Relaxed surfaces of HgMoO4 (I41/a)

Miller indices refer to the conventional cell with roughly a = 5.2 Å, c = 11.6 Å. A slab's termination, or an adsorbate's site, needn't be the most stable one. Unless it was free, the lattice is the bulk crystal's, which may come from another functional.

A (001) slab with NH3 added as an adsorbate (3 H, 16 Hg, 16 Mo, 1 N and 64 O atoms), relaxed in r2SCAN+U with the first 32 atoms held:
100
Lattice="10.4999 0 0 0 10.4999 0 0 0 25.0256" pbc="T T F"
O 4.388 4.529 5.846
O 9.639 4.529 5.847
O 2.985 1.192 6.047
O 8.233 1.19 6.045
O 2.701 6.771 6.108
O 7.95 6.77 6.108
O 4.744 9.415 6.053
O 9.993 9.414 6.053
Mo 3.879 0.075 7.045
Mo 9.129 0.075 7.044
Mo 3.63 5.532 6.993
Mo 8.88 5.532 6.993
Hg 1.125 8.014 6.988
Hg 6.375 8.014 6.988
Hg 1.331 2.627 7.162
Hg 6.581 2.627 7.163
O 5.214 1.012 7.893
O 10.464 1.013 7.891
O 2.424 4.429 7.867
O 7.674 4.429 7.868
O 4.987 6.276 7.923
O 10.236 6.277 7.924
O 2.633 9.663 7.975
O 7.884 9.664 7.977
O 2.713 1.75 8.893
O 7.964 1.751 8.892
O 5.101 3.545 8.87
O 10.351 3.545 8.871
O 2.646 7.042 8.938
O 7.896 7.043 8.938
O 5.148 8.804 8.883
O 10.399 8.805 8.883
Hg 1.273 5.233 9.813
Hg 6.503 5.292 9.787
Mo 3.957 7.844 9.83
Mo 9.198 7.864 9.838
Hg 6.582 10.487 9.836
Mo 3.96 2.6 9.864
Mo 9.204 2.612 9.858
Hg 1.339 10.451 9.852
O 4.859 1.345 10.783
O 10.077 1.376 10.798
O 3.069 3.783 10.842
O 8.337 3.814 10.836
O 4.82 6.635 10.796
O 10.08 6.649 10.803
O 3.147 9.002 10.902
O 8.404 9.069 10.865
O 5.738 3.822 11.494
O 2.202 1.306 11.57
O 0.446 3.868 11.73
O 7.461 1.35 11.768
O 2.178 6.445 11.801
O 7.429 6.657 11.833
O 0.531 9.053 11.819
O 5.79 9.19 11.796
Mo 6.59 2.694 12.547
Mo 1.341 2.532 12.554
Hg 9.218 5.227 12.724
Mo 1.274 7.728 12.738
Hg 4.067 10.355 12.682
Hg 3.747 5.349 12.81
Mo 6.669 7.953 12.774
Hg 9.254 10.481 12.773
O 0.132 1.663 13.541
O 7.763 3.589 13.531
O 5.385 1.866 13.611
O 2.469 3.301 13.644
O 0.026 6.858 13.675
O 7.919 8.842 13.721
O 5.457 7.208 13.795
O 2.462 8.426 13.806
O 5.168 4.538 14.179
O 2.762 0.595 14.278
O 7.794 6.166 14.687
O 0.136 9.548 14.718
O 5.465 9.813 14.931
O 8.022 0.97 15.048
O 10.375 4.258 15.214
O 2.425 5.868 15.163
Hg 4.248 2.439 15.281
Mo 6.336 5.364 15.333
Hg 9.202 2.602 15.406
Mo 1.608 10.285 15.408
Hg 9.139 7.915 15.654
Mo 6.769 10.435 15.941
Mo 1.034 5.368 16.119
Hg 3.977 7.808 16.078
O 6.886 4.078 16.315
O 1.086 1.047 16.454
O 5.437 6.427 16.473
O 2.522 9.18 16.503
O 0.153 6.797 16.712
O 7.6 9.078 16.731
O 6.02 0.899 17.149
N 3.49 2.523 17.241
H 2.702 1.87 17.289
H 3.102 3.441 17.495
O 1.655 4.558 17.499
H 4.247 2.221 17.848

A (001) slab (16 Hg, 16 Mo and 64 O atoms), relaxed in r2SCAN+U with the first 32 atoms held:
96
Lattice="10.4999 0 0 0 10.4999 0 0 0 25.0256" pbc="T T F"
O 4.388 4.529 5.846
O 9.639 4.529 5.847
O 2.985 1.192 6.047
O 8.233 1.19 6.045
O 2.701 6.771 6.108
O 7.95 6.77 6.108
O 4.744 9.415 6.053
O 9.993 9.414 6.053
Mo 3.879 0.075 7.045
Mo 9.129 0.075 7.044
Mo 3.63 5.532 6.993
Mo 8.88 5.532 6.993
Hg 1.125 8.014 6.988
Hg 6.375 8.014 6.988
Hg 1.331 2.627 7.162
Hg 6.581 2.627 7.163
O 5.214 1.012 7.893
O 10.464 1.013 7.891
O 2.424 4.429 7.867
O 7.674 4.429 7.868
O 4.987 6.276 7.923
O 10.236 6.277 7.924
O 2.633 9.663 7.975
O 7.884 9.664 7.977
O 2.713 1.75 8.893
O 7.964 1.751 8.892
O 5.101 3.545 8.87
O 10.351 3.545 8.871
O 2.646 7.042 8.938
O 7.896 7.043 8.938
O 5.148 8.804 8.883
O 10.399 8.805 8.883
Hg 1.251 5.316 9.796
Hg 6.501 5.317 9.795
Mo 3.946 7.873 9.834
Mo 9.196 7.873 9.834
Mo 3.959 2.611 9.86
Mo 9.209 2.612 9.86
Hg 1.349 10.461 9.862
Hg 6.6 10.461 9.862
O 4.913 1.395 10.785
O 10.163 1.395 10.784
O 3.061 3.826 10.813
O 8.31 3.827 10.813
O 4.765 6.62 10.795
O 10.015 6.619 10.795
O 3.189 9.103 10.846
O 8.44 9.103 10.846
O 7.596 1.392 11.648
O 0.448 3.921 11.586
O 5.699 3.921 11.584
O 2.344 1.39 11.65
O 0.579 9.084 11.801
O 5.829 9.085 11.799
O 2.122 6.705 11.92
O 7.372 6.706 11.917
Mo 1.435 2.717 12.477
Mo 6.687 2.719 12.475
Hg 4.025 0.016 12.699
Hg 9.276 0.017 12.7
Hg 3.933 5.353 12.732
Hg 9.185 5.353 12.732
Mo 1.312 7.916 12.914
Mo 6.562 7.917 12.912
O 0.321 1.855 13.538
O 5.575 1.856 13.538
O 2.515 3.668 13.509
O 7.767 3.671 13.507
O 5.163 7.068 13.695
O 10.413 7.067 13.697
O 2.577 8.917 13.776
O 7.827 8.919 13.776
O 0.141 9.719 14.517
O 5.388 9.72 14.514
O 2.814 1.049 14.718
O 8.064 1.05 14.721
O 2.23 6.44 14.714
O 7.482 6.437 14.704
O 5.011 4.513 14.826
O 10.263 4.511 14.831
Hg 4.027 2.698 15.258
Hg 9.274 2.7 15.262
Mo 1.401 0.116 15.472
Mo 6.647 0.118 15.471
Hg 3.782 8.124 15.647
Hg 9.029 8.125 15.642
Mo 0.937 5.658 15.696
Mo 6.19 5.655 15.688
O 0.514 1.231 16.439
O 5.758 1.232 16.438
O 2.163 9.459 16.549
O 7.406 9.459 16.547
O 0.004 6.888 16.594
O 5.263 6.887 16.59
O 1.754 4.708 16.834
O 7.009 4.701 16.822
